Relaxed structures from a DFT study of an O vacancy near the interface of amorphous HfO2 on amorphous InGaZnO4

They can include metastable forms and reference structures, such as a clean host or a free molecule. Learned potentials proposed many of the starting structures, and made any amorphous part.

A periodic cell (Ga20Hf40In20O159Zn20, charge +2), relaxed in HSE06:
259
Lattice="11 0 0 0 11 0 0 0 26.3517" pbc="T T T"
O 5.994 8.544 0.193
In 1.605 9.377 0.291
O 5.129 0.182 0.529
O 4.244 5.913 0.535
Ga 0.68 4.358 0.72
O 3.345 8.399 0.752
O 10.279 5.669 0.925
In 9.569 2.08 0.954
Zn 5.152 2.111 1.076
O 0.073 8.038 1.12
O 7.671 9.926 1.485
O 7.121 5.453 1.616
Zn 6.877 7.492 1.602
In 4.786 9.644 1.883
In 9.64 9.564 1.948
O 0.659 10.345 1.909
In 1.823 1.073 1.985
O 0.596 2.828 1.953
O 1.726 5.375 1.982
Zn 7.22 0.69 2.083
O 3.554 2.197 2.267
Ga 8.893 5.559 2.289
O 8.673 7.509 2.346
O 6.53 2.464 2.449
In 3.52 6.694 2.361
Ga 0.535 6.789 2.435
O 9.196 0.922 2.719
O 9.153 3.727 2.689
Zn 6.115 4.287 2.84
O 5.296 7.807 2.82
Zn 2.874 3.85 2.898
O 3.146 10.481 2.894
O 1.854 7.855 3.126
O 5.819 10.889 3.421
O 4.443 4.925 3.469
Ga 1.553 9.65 3.617
O 10.38 5.984 3.655
Zn 4.194 0.984 3.761
In 0.032 3.9 3.802
Zn 8.085 2.515 3.889
O 10.258 9.331 3.981
O 1.18 0.643 4.139
O 7.616 6.003 4.518
In 10.157 0.426 4.642
O 1.926 4.063 4.587
In 9.069 7.63 4.562
In 5.755 7.227 4.772
O 3.62 6.859 4.921
Ga 6.81 10.411 4.869
O 7.25 8.68 5.012
O 6.75 3.273 5.13
O 10.191 2.671 5.219
O 8.147 0.688 5.271
O 3.711 1.749 5.453
O 2.008 9.439 5.457
In 3.595 4.849 5.552
Ga 7.226 4.846 5.905
In 2.001 0.636 6.12
Zn 5.408 2.17 6.134
Ga 2.965 8.031 6.137
O 5.602 5.659 6.299
O 5.955 0.102 6.36
O 9.889 7.53 6.494
O 10.942 10.78 6.524
O 4.727 8.476 6.705
Zn 0.362 8.822 6.766
Ga 10.637 3.069 6.96
Ga 7.74 0.991 7.11
O 8.309 4.914 7.405
O 1.806 7.44 7.411
O 0.061 4.779 7.452
Ga 4.865 10.138 7.483
O 0.996 1.94 7.635
O 3.291 4.522 7.575
Ga 9.747 6.101 7.588
Zn 5.542 6.991 7.732
O 3.131 10.709 7.705
O 6.473 2.229 7.769
O 9.196 2.189 7.788
Zn 1.741 5.618 8.096
O 8.461 10.631 8.119
In 10.4 0.418 8.46
O 7.198 7.295 8.672
O 0.596 9.564 8.84
In 7.813 3.465 8.937
O 5.753 10.371 9.054
Zn 2.07 2.268 9.164
Ga 4.224 4.525 9.261
O 4.546 6.417 9.272
O 10.252 6.669 9.334
In 7.595 9.189 9.256
Ga 2.381 9.983 9.255
Zn 5.558 1.382 9.458
O 3.973 2.676 9.527
O 6.143 4.474 10.025
Ga 10.913 8.323 10.032
O 3.66 8.879 9.963
O 2.433 5.397 10.128
O 2.22 0.464 10.285
O 7.218 1.965 10.343
O 10.12 0.954 10.43
In 6.38 6.582 10.519
Ga 3.203 7.127 10.535
O 9.012 3.96 10.632
O 9.315 9.049 10.604
Ga 9.659 5.676 10.781
O 1.418 2.75 10.977
O 1.421 7.904 11.017
Ga 4.964 9.826 11.02
O 6.546 8.768 11.091
O 5.1 0.641 11.295
In 8.356 0.657 11.389
Zn 0.703 0.654 11.518
In 3.464 1.832 11.544
Ga 1.785 4.415 11.648
O 8.214 6.431 11.602
Zn 6.885 3.364 11.728
O 0.021 5.17 11.908
O 4.624 6.712 11.879
O 3.606 3.893 12.092
In 9.944 3.234 12.441
In 8.6 8.442 12.516
O 0.482 10.023 12.591
O 4.263 9.351 12.687
Ga 4.576 5.175 12.855
Ga 1.126 8.335 12.874
O 8.073 2.159 12.962
O 8.228 10.506 13.057
O 10.924 1.606 13.21
O 6.298 4.518 13.208
O 10.453 7.523 13.274
O 2.847 1.103 13.396
O 2.061 6.694 13.367
Zn 5.569 8.204 13.389
O 1.337 4.017 13.571
Zn 7.82 5.804 13.682
O 7.275 7.61 13.818
Zn 10.364 10.73 13.908
O 9.424 4.625 13.992
Zn 3.298 10.295 13.981
Hf 0.257 5.796 14.09
Hf 1.542 2.224 14.407
Hf 7.623 0.97 14.685
O 4.279 5.429 14.681
O 1.948 8.829 14.665
O 5.843 2.271 15.032
Hf 3.071 7.091 15.152
O 4.814 8.112 15.257
Hf 5.718 4.225 15.433
O 9.192 10.946 15.402
O 0.82 0.403 15.613
O 6.199 10.827 15.691
O 0.171 2.975 15.766
O 1.664 5.768 15.8
O 8.596 2.336 15.939
O 2.953 2.556 15.939
O 7.351 5.223 15.896
O 10.217 6.177 15.859
O 3.493 10.579 15.944
Hf 9.322 4.345 16.152
Hf 4.616 1.164 16.281
Hf 10.263 1.252 16.612
Hf 1.598 9.746 16.595
O 7.685 8.351 16.695
Hf 5.873 8.968 16.719
O 2.624 7.884 17.092
O 10.952 8.467 17.151
O 5.266 4.095 17.331
Hf 1.724 3.437 17.424
Hf 0.662 6.536 17.447
O 10.929 4.562 17.514
O 5.345 7.192 17.875
O 5.427 1.3 18.032
O 8.478 4.342 17.997
Hf 9.049 8.826 18.017
O 10.085 10.832 18.006
Hf 6.892 5.799 18.149
O 0.25 2.252 18.23
O 2.165 10.502 18.279
O 2.125 5.199 18.444
O 5.08 9.658 18.53
O 2.987 2.412 18.663
O 7.835 10.287 18.792
Hf 3.679 8.156 18.938
O 8.247 7.09 18.995
Hf 5.043 3.076 19.163
Hf 10.09 3.919 19.294
O 10.7 6.065 19.372
O 1.602 7.777 19.463
O 6.247 4.78 19.663
Hf 6.227 0.125 19.808
Hf 2.608 0.712 19.826
Hf 9.617 0.09 19.949
O 6.731 2.258 20.018
O 9.984 8.945 19.978
O 3.775 6.659 20.258
O 9.818 2.103 20.412
Hf 1.602 5.836 20.355
O 4.475 1.169 20.46
O 3.093 9.654 20.539
O 0.617 0.075 20.625
O 8.802 4.745 20.615
O 0.624 4.028 20.695
O 4.268 3.789 20.927
Hf 9.286 6.733 20.89
Hf 0.898 9.021 20.933
O 7.965 0.216 21.088
Hf 7.299 3.611 21.438
O 5.865 9.848 21.431
O 2.217 1.96 21.465
O 0.212 7.111 21.678
Hf 0.317 2.279 21.842
O 7.829 7.843 21.783
Hf 4.456 5.637 21.938
O 2.359 5.802 22.224
O 6.439 5.247 22.296
Hf 4.049 2.327 22.437
Hf 4.095 9.34 22.403
Hf 7.781 9.734 22.44
O 9.917 9.617 22.522
O 2.047 8.721 22.604
O 6.117 2.455 22.796
O 8.962 5.856 22.845
O 3.991 0.262 22.928
O 8.709 2.957 22.889
O 4.92 7.465 22.86
O 0.491 0.862 23.427
O 4.043 4.237 23.394
O 0.34 3.42 23.496
Hf 7.178 6.764 23.532
Hf 1.421 7.019 23.534
O 8.441 0.137 24.007
O 7.05 8.801 24.11
Hf 9.605 4.436 24.16
Hf 7.403 1.966 24.333
Hf 10.347 10.407 24.336
O 3.123 2.064 24.361
O 6.047 0.437 24.61
O 10.992 6.046 24.613
O 3.904 9.336 24.577
O 2.878 6.487 24.765
O 5.741 6.028 24.885
O 0.543 8.666 24.89
Hf 4.055 0.308 25.01
Hf 1.086 2.087 24.998
O 7.997 3.727 25.175
O 8.354 6.432 25.248
Hf 3.822 4.521 25.364
Hf 4.491 7.55 25.491
O 9.197 9.258 25.79
Hf 7.239 10.134 25.804
O 10.739 0.78 25.894
O 10.528 3.367 25.892
Hf 10.022 7.298 25.862
O 5.309 3.34 25.982
O 2.077 3.751 26.009
O 2.301 0.405 26.203
Zn 6.756 4.848 26.152
O 7.863 1.211 26.346

A periodic cell (Ga20Hf40In20O159Zn20), relaxed in HSE06:
259
Lattice="11 0 0 0 11 0 0 0 26.3517" pbc="T T T"
O 7.943 1.121 0.032
O 6.059 8.439 0.108
In 1.708 9.341 0.243
O 4.327 5.773 0.43
O 5.209 0.114 0.487
Ga 0.818 4.324 0.703
O 3.425 8.316 0.665
In 9.648 2.056 0.946
O 10.374 5.609 0.869
Zn 5.211 2.049 1.023
O 0.174 7.979 1.124
O 7.684 9.822 1.496
O 7.18 5.39 1.642
Zn 6.946 7.438 1.551
In 4.854 9.576 1.809
In 1.895 1.032 1.921
In 9.696 9.507 1.881
O 0.737 10.297 1.867
Zn 7.267 0.619 2.046
O 0.705 2.803 1.959
O 1.815 5.345 1.978
O 3.629 2.159 2.231
Ga 8.986 5.502 2.209
In 3.609 6.627 2.195
O 8.741 7.435 2.31
O 6.588 2.414 2.409
Ga 0.632 6.76 2.454
O 9.229 3.67 2.643
O 9.246 0.876 2.698
O 5.345 7.745 2.765
O 3.212 10.442 2.825
Zn 2.956 3.804 2.898
Zn 6.19 4.224 2.905
O 1.97 7.82 3.102
O 5.861 10.836 3.397
O 4.504 4.911 3.469
O 10.449 5.929 3.625
Ga 1.645 9.615 3.571
Zn 4.247 0.928 3.721
In 0.091 3.845 3.787
Zn 8.147 2.452 3.854
O 10.27 9.275 3.935
O 1.216 0.594 4.106
O 7.635 5.965 4.526
In 9.086 7.579 4.52
In 10.188 0.351 4.61
O 1.982 4.014 4.575
In 5.77 7.166 4.73
Ga 6.835 10.363 4.853
O 3.662 6.842 4.953
O 7.258 8.626 4.987
O 6.78 3.254 5.066
O 10.209 2.633 5.196
O 8.174 0.643 5.256
O 3.74 1.687 5.412
O 2.058 9.424 5.424
In 3.613 4.845 5.553
Ga 7.242 4.807 5.905
In 2.014 0.603 6.095
Zn 5.431 2.142 6.083
Ga 2.991 8.021 6.144
O 5.969 0.069 6.336
O 5.621 5.614 6.309
O 9.894 7.481 6.464
O 10.956 10.724 6.507
O 4.734 8.468 6.739
Zn 0.361 8.775 6.768
Ga 10.627 3.036 6.946
Ga 7.731 0.955 7.1
O 0.054 4.749 7.44
O 8.31 4.883 7.411
O 1.796 7.42 7.381
Ga 4.865 10.137 7.484
O 0.99 1.907 7.603
O 3.277 4.511 7.569
Ga 9.744 6.077 7.595
O 6.467 2.22 7.729
Zn 5.543 6.962 7.735
O 3.121 10.698 7.709
O 9.187 2.155 7.774
Zn 1.725 5.605 8.101
O 8.447 10.578 8.089
In 10.383 0.371 8.444
O 7.17 7.284 8.707
O 0.576 9.519 8.845
In 7.792 3.442 8.941
O 5.736 10.4 9.05
Zn 2.018 2.257 9.162
Ga 4.194 4.531 9.26
O 4.497 6.429 9.268
O 10.227 6.654 9.338
In 7.543 9.191 9.287
Ga 2.353 9.989 9.263
Zn 5.499 1.384 9.464
O 3.924 2.683 9.547
O 6.097 4.476 10.005
O 3.613 8.897 10.016
O 2.38 5.398 10.114
Ga 10.879 8.313 10.073
O 2.132 0.463 10.281
O 7.169 1.954 10.317
O 10.078 0.897 10.405
O 8.986 3.956 10.627
In 6.315 6.591 10.558
Ga 3.143 7.13 10.552
O 9.26 9.006 10.614
Ga 9.6 5.682 10.796
O 1.35 2.755 10.946
O 1.372 7.895 11.078
O 6.464 8.769 11.098
Ga 4.897 9.834 11.107
O 5.009 0.66 11.298
In 8.328 0.678 11.405
Zn 0.633 0.607 11.562
In 3.368 1.847 11.568
Ga 1.69 4.409 11.638
O 8.157 6.431 11.627
Zn 6.785 3.363 11.717
O 10.979 5.204 11.912
O 4.533 6.728 11.876
O 3.479 3.918 12.152
In 9.861 3.249 12.49
In 8.579 8.449 12.557
O 0.274 9.954 12.584
O 4.227 9.412 12.791
O 7.943 2.175 12.928
Ga 4.455 5.22 12.895
Ga 1.036 8.326 12.963
O 8.071 10.506 13.04
O 10.783 1.572 13.195
O 6.179 4.531 13.165
O 2.642 1.031 13.325
O 10.376 7.483 13.36
O 1.995 6.707 13.454
Zn 5.526 8.268 13.498
O 1.163 3.926 13.594
Zn 7.756 5.802 13.748
O 7.226 7.638 13.847
O 9.384 4.606 14.011
Zn 10.305 10.738 13.994
Hf 0.217 5.731 14.139
Zn 3.265 10.332 14.144
Hf 1.434 2.132 14.468
Hf 7.444 0.963 14.66
O 4.255 5.526 14.718
O 1.842 8.869 14.742
O 5.67 2.267 15.097
Hf 2.984 7.153 15.263
O 4.714 8.217 15.332
Hf 5.667 4.246 15.409
O 8.992 10.902 15.418
O 0.684 0.347 15.53
O 7.34 5.198 15.7
O 6.095 10.837 15.732
O 8.439 2.346 15.792
O 2.887 2.627 15.847
O 1.653 5.676 15.827
O 0.105 2.82 15.935
O 10.204 6.025 15.921
O 3.354 10.746 16.053
Hf 9.202 4.258 16.225
Hf 4.525 1.27 16.529
Hf 10.021 1.198 16.613
Hf 1.325 9.759 16.712
Hf 5.846 9.04 16.777
O 7.518 8.042 16.924
O 2.408 7.872 17.136
O 10.812 8.281 17.116
O 5.377 4.297 17.346
Hf 0.606 6.435 17.436
Hf 1.768 3.367 17.472
O 10.905 4.375 17.655
O 10.507 10.621 17.803
O 5.106 7.416 17.921
O 5.848 1.485 18.044
O 8.313 4.603 17.982
Hf 6.749 6.103 18.148
Hf 9.044 8.752 18.111
O 3.458 2.287 18.269
O 2.271 10.278 18.354
O 5.115 9.932 18.514
O 7.969 10.41 18.524
O 0.993 1.994 18.625
O 2.115 5.155 18.556
Hf 3.559 8.513 19.016
Hf 5.213 3.225 19.157
O 8.136 7.19 19.193
Hf 9.845 3.737 19.259
O 10.605 6.185 19.311
Hf 9.711 0.331 19.634
Hf 6.323 0.266 19.735
Hf 2.562 0.847 19.688
O 5.857 5.29 19.705
O 1.687 7.784 19.695
O 9.995 9.026 19.938
O 6.848 2.528 20.161
O 4.563 1.289 20.374
Hf 1.373 5.771 20.361
O 8.673 4.749 20.525
O 0.574 0.17 20.613
O 9.76 2.139 20.576
O 3.022 9.937 20.613
O 0.404 4.042 20.723
O 4.271 7.605 20.66
O 4.179 3.842 20.801
O 8.108 0.172 20.9
Hf 9.256 6.658 20.898
Hf 0.816 9.125 21.029
O 2.266 2.02 21.386
O 5.997 9.927 21.43
Hf 4.657 5.74 21.598
Hf 7.5 3.601 21.722
O 0.153 7.038 21.736
Hf 0.363 2.232 21.837
O 7.932 7.825 21.857
O 2.537 5.941 21.975
Hf 4.124 2.35 22.327
O 6.493 5.25 22.288
Hf 4.198 9.245 22.255
Hf 7.91 9.77 22.358
O 2.087 8.7 22.596
O 10.09 9.553 22.551
O 4.062 0.25 22.849
O 8.925 5.626 22.84
O 6.181 2.453 22.89
O 8.813 2.841 23.085
O 5.077 7.413 23.09
O 4.14 4.296 23.219
O 0.597 0.824 23.434
Hf 1.527 6.975 23.434
O 0.432 3.389 23.503
Hf 7.234 6.752 23.572
O 8.536 0.128 23.978
O 7.238 8.805 24.089
O 3.244 2.119 24.298
Hf 9.711 4.402 24.253
Hf 10.42 10.4 24.35
Hf 7.426 1.945 24.473
O 3.976 9.301 24.503
O 6.142 0.347 24.592
O 0.083 6.021 24.563
O 2.941 6.375 24.689
Hf 4.143 0.265 24.88
O 5.872 5.893 24.899
O 0.629 8.633 24.885
Hf 1.199 2.063 24.98
Hf 3.95 4.392 25.184
O 8.476 6.445 25.238
O 8.137 3.683 25.337
Hf 4.565 7.453 25.32
O 5.465 3.16 25.826
Hf 10.154 7.276 25.837
Hf 7.295 10.04 25.779
O 10.837 0.768 25.91
O 10.666 3.315 25.909
O 9.311 9.258 25.858
O 2.199 3.71 25.985
O 2.4 0.386 26.132
Zn 6.783 4.758 26.21

A periodic cell (Ga20Hf40In20O159Zn20, charge +1, net moment 1 μB), relaxed in HSE06:
259
Lattice="11 0 0 0 11 0 0 0 26.3517" pbc="T T T"
O 7.805 1.241 0.04
O 5.977 8.501 0.173
In 1.626 9.384 0.207
O 5.151 0.129 0.44
O 4.254 5.817 0.458
Ga 0.744 4.357 0.686
O 3.34 8.359 0.669
O 10.322 5.662 0.886
Zn 5.218 2.073 1.008
In 9.563 2.115 0.951
O 0.129 8.032 1.073
O 7.66 9.907 1.499
Zn 6.901 7.482 1.588
O 7.139 5.43 1.656
In 4.787 9.609 1.821
O 0.685 10.341 1.837
O 0.63 2.816 1.911
In 9.662 9.571 1.905
In 1.845 1.064 1.951
O 1.761 5.357 1.96
Zn 7.25 0.668 2.141
O 3.599 2.177 2.186
Ga 8.935 5.546 2.25
In 3.557 6.651 2.269
O 8.716 7.5 2.291
O 6.544 2.442 2.418
Ga 0.573 6.781 2.399
O 9.185 3.696 2.641
O 9.238 0.888 2.686
O 5.299 7.781 2.785
O 3.162 10.472 2.826
Zn 2.933 3.82 2.87
Zn 6.183 4.244 2.946
O 1.9 7.836 3.083
O 4.473 4.915 3.447
O 5.82 10.851 3.401
O 10.41 5.963 3.611
Ga 1.588 9.626 3.577
Zn 4.219 0.972 3.712
In 0.071 3.878 3.774
Zn 8.166 2.494 3.917
O 10.297 9.301 3.934
O 1.201 0.612 4.105
O 1.964 4.013 4.549
O 7.645 5.981 4.496
In 9.096 7.608 4.534
In 10.185 0.376 4.634
In 5.761 7.201 4.743
O 3.634 6.83 4.92
Ga 6.816 10.381 4.85
O 7.269 8.651 4.965
O 6.763 3.282 5.072
O 8.165 0.664 5.24
O 10.185 2.652 5.182
O 3.741 1.711 5.415
O 2.05 9.422 5.421
In 3.622 4.822 5.532
Ga 7.257 4.837 5.898
In 2.031 0.603 6.098
Zn 5.431 2.151 6.117
Ga 2.99 8.012 6.126
O 5.635 5.645 6.287
O 5.983 0.072 6.35
O 9.914 7.495 6.471
O 10.973 10.741 6.52
O 4.754 8.452 6.696
Zn 0.379 8.789 6.772
Ga 10.65 3.036 6.935
Ga 7.763 0.942 7.1
O 0.09 4.75 7.408
O 8.339 4.876 7.396
O 1.827 7.423 7.402
Ga 4.895 10.109 7.481
O 1.013 1.91 7.614
O 3.316 4.488 7.558
Ga 9.773 6.069 7.578
Zn 5.583 6.975 7.726
O 3.156 10.681 7.698
O 9.22 2.148 7.779
O 6.5 2.194 7.753
Zn 1.766 5.586 8.069
O 8.498 10.573 8.086
In 10.417 0.387 8.477
O 7.238 7.271 8.678
In 7.835 3.426 8.94
O 0.613 9.517 8.861
O 5.778 10.335 9.057
Zn 2.065 2.24 9.16
Ga 4.253 4.484 9.237
Ga 2.403 9.951 9.24
O 4.573 6.388 9.26
O 10.294 6.608 9.334
In 7.639 9.165 9.29
Zn 5.58 1.347 9.456
O 3.977 2.63 9.52
O 6.156 4.434 10.008
O 3.669 8.844 9.966
O 2.46 5.348 10.111
Ga 10.954 8.258 10.052
O 2.213 0.419 10.29
O 7.236 1.931 10.364
O 10.107 0.889 10.472
In 6.416 6.532 10.512
Ga 3.232 7.081 10.519
O 9.064 3.898 10.627
O 9.356 8.961 10.654
Ga 9.697 5.617 10.785
O 1.392 2.706 10.972
Ga 4.989 9.779 11.016
O 1.45 7.815 11.06
O 6.564 8.711 11.108
O 5.12 0.596 11.294
In 8.316 0.551 11.423
Zn 0.695 0.527 11.53
In 3.465 1.766 11.529
Ga 1.8 4.365 11.624
O 8.248 6.354 11.625
Zn 6.892 3.279 11.746
O 0.055 5.123 11.93
O 4.636 6.653 11.878
O 3.599 3.826 12.088
In 9.998 3.127 12.401
In 8.654 8.369 12.568
O 0.501 9.922 12.638
O 4.3 9.294 12.684
Ga 4.582 5.105 12.832
Ga 1.146 8.233 12.913
O 8.109 2.083 13.019
O 10.97 1.523 13.243
O 6.289 4.434 13.183
O 8.323 10.444 13.163
O 2.891 1.016 13.391
O 10.486 7.421 13.371
Zn 5.585 8.104 13.354
O 2.069 6.593 13.45
O 1.37 3.926 13.576
Zn 7.851 5.711 13.658
O 7.293 7.535 13.826
Zn 10.376 10.669 13.938
O 9.503 4.503 14.029
Zn 3.391 10.238 14.007
Hf 0.286 5.66 14.127
Hf 1.599 2.143 14.403
O 4.298 5.364 14.666
O 2.022 8.747 14.68
Hf 7.729 0.947 14.774
O 5.933 2.255 15.138
Hf 3.091 6.973 15.212
O 4.81 8.034 15.241
Hf 5.756 4.209 15.429
O 9.29 10.912 15.515
O 0.882 0.29 15.636
O 7.431 5.151 15.673
O 6.261 10.833 15.706
O 0.319 2.867 15.848
O 3.073 2.534 15.881
O 1.714 5.565 15.913
O 10.294 6.055 15.957
O 3.606 10.507 15.978
O 8.718 2.276 16.104
Hf 9.259 4.297 16.197
Hf 4.675 1.159 16.359
Hf 1.634 9.622 16.545
Hf 10.411 1.165 16.741
Hf 5.815 9.012 16.672
O 7.632 8.383 16.764
O 2.558 7.763 17.101
O 10.958 8.428 17.181
Hf 1.784 3.407 17.377
O 5.407 4.332 17.378
Hf 0.666 6.485 17.477
O 10.827 4.253 17.683
O 5.233 7.363 17.902
O 5.633 1.465 18.032
O 8.306 4.542 17.998
Hf 9.04 8.879 18.055
O 0.877 1.81 18.233
O 10.041 10.83 18.165
Hf 6.724 6.001 18.28
O 2.298 10.265 18.275
O 3.233 2.475 18.479
O 5.094 9.874 18.463
O 2.039 5.159 18.579
Hf 3.647 8.456 18.986
O 7.833 10.27 18.989
O 8.138 7.237 19.094
Hf 5.044 3.243 19.163
O 10.564 6.105 19.325
Hf 9.796 4.008 19.391
Hf 2.435 0.848 19.616
O 1.681 7.709 19.558
Hf 6.171 0.28 19.804
O 5.854 5.221 19.809
O 10.007 8.866 19.989
O 6.715 2.538 20.068
Hf 9.486 10.994 20.176
O 9.768 2.104 20.284
O 4.412 1.29 20.379
Hf 1.352 5.77 20.404
O 2.969 9.871 20.545
O 0.573 0.119 20.589
O 8.557 4.92 20.61
O 4.213 7.527 20.633
O 0.333 4.081 20.802
O 4.094 3.886 20.856
Hf 9.194 6.893 20.924
Hf 0.948 9.07 20.886
O 7.79 0.451 21.179
O 2.129 2.062 21.317
O 5.808 9.927 21.414
Hf 7.294 3.632 21.646
Hf 4.567 5.759 21.722
O 0.143 7.138 21.703
Hf 0.255 2.223 21.804
O 7.818 7.986 21.888
O 2.453 5.987 22.037
Hf 3.977 2.367 22.335
Hf 4.064 9.259 22.3
O 9.741 9.983 22.307
O 6.43 5.294 22.369
Hf 7.579 9.909 22.518
O 2.009 8.748 22.574
O 3.922 0.254 22.838
O 6.03 2.498 22.84
O 8.926 5.867 22.872
O 8.672 2.947 22.964
O 4.971 7.459 23.1
O 4.033 4.333 23.27
O 0.512 0.856 23.389
O 0.317 3.396 23.459
Hf 1.435 7.036 23.502
Hf 7.171 6.814 23.605
O 8.386 0.216 24.082
Hf 9.635 4.455 24.183
O 7.063 8.845 24.18
O 3.123 2.12 24.265
Hf 10.276 10.48 24.296
O 6.028 0.382 24.519
Hf 7.266 2.043 24.474
O 3.852 9.331 24.515
O 0.002 6.058 24.581
O 2.858 6.447 24.722
O 0.495 8.686 24.791
Hf 4.03 0.298 24.885
O 5.785 5.954 24.92
Hf 1.097 2.098 24.966
Hf 3.897 4.451 25.239
O 8.054 3.771 25.25
O 8.356 6.493 25.295
Hf 4.495 7.515 25.383
O 10.696 0.794 25.82
O 5.43 3.165 25.763
Hf 10.046 7.331 25.845
O 9.209 9.298 25.801
Hf 7.197 10.148 25.84
O 10.572 3.368 25.875
O 2.121 3.745 25.948
O 2.287 0.433 26.108
Zn 6.775 4.862 26.209
